Relaxed structures: Fm-3m Cu(111) on P2/c YTaO4(010)

10 cells of Cu(111) on 2 of YTaO4(010), with [01-1] along [100]; the film is strained by +1.2% and −3.8% in the plane and +1.0% along its normal. The learned potential PET-MAD placed the film on the substrate, for up to three pairs of terminations. DFT then relaxed up to 6 Å on each side of the interface, with the rest of the substrate held and the rest of the film rigid, and the same atoms of each slab alone.

The strained slab of Fm-3m Cu(111) alone (Cu60), relaxed in r2SCAN+rVV10:
60
Lattice="5.1082 0 0 1.2029 10.5167 0 0 0 24" pbc="T T F"
Cu 2.631 1.292 6.839
Cu 5.185 1.292 6.839
Cu 1.339 3.395 6.839
Cu 3.893 3.395 6.839
Cu 2.601 5.499 6.839
Cu 5.155 5.499 6.839
Cu 1.309 7.602 6.839
Cu 3.864 7.602 6.839
Cu 2.572 9.705 6.839
Cu 5.126 9.705 6.839
Cu 1.357 1.93 8.893
Cu 3.911 1.93 8.893
Cu 2.619 4.033 8.893
Cu 5.173 4.033 8.893
Cu 1.327 6.137 8.893
Cu 3.881 6.137 8.893
Cu 2.589 8.24 8.893
Cu 5.143 8.24 8.893
Cu 1.297 10.343 8.893
Cu 3.852 10.343 8.893
Cu 1.375 0.444 10.958
Cu 3.93 0.444 10.958
Cu 2.638 2.547 10.958
Cu 5.192 2.547 10.958
Cu 1.346 4.65 10.958
Cu 3.9 4.65 10.958
Cu 2.608 6.754 10.958
Cu 5.162 6.754 10.958
Cu 1.316 8.857 10.958
Cu 3.87 8.857 10.958
Cu 2.653 1.09 13.025
Cu 5.207 1.09 13.025
Cu 1.361 3.193 13.025
Cu 3.915 3.193 13.025
Cu 2.623 5.296 13.025
Cu 5.177 5.296 13.025
Cu 1.331 7.4 13.025
Cu 3.885 7.4 13.025
Cu 2.593 9.503 13.025
Cu 5.147 9.503 13.025
Cu 1.373 1.749 15.07
Cu 3.927 1.749 15.07
Cu 2.635 3.853 15.07
Cu 5.189 3.853 15.07
Cu 1.343 5.956 15.07
Cu 3.897 5.956 15.07
Cu 2.605 8.059 15.07
Cu 5.159 8.059 15.07
Cu 1.313 10.163 15.07
Cu 3.868 10.163 15.07
Cu 1.389 0.31 17.115
Cu 3.943 0.31 17.115
Cu 2.651 2.413 17.115
Cu 5.206 2.413 17.115
Cu 1.359 4.516 17.115
Cu 3.914 4.516 17.115
Cu 2.622 6.619 17.115
Cu 5.176 6.619 17.115
Cu 1.33 8.723 17.115
Cu 3.884 8.723 17.115
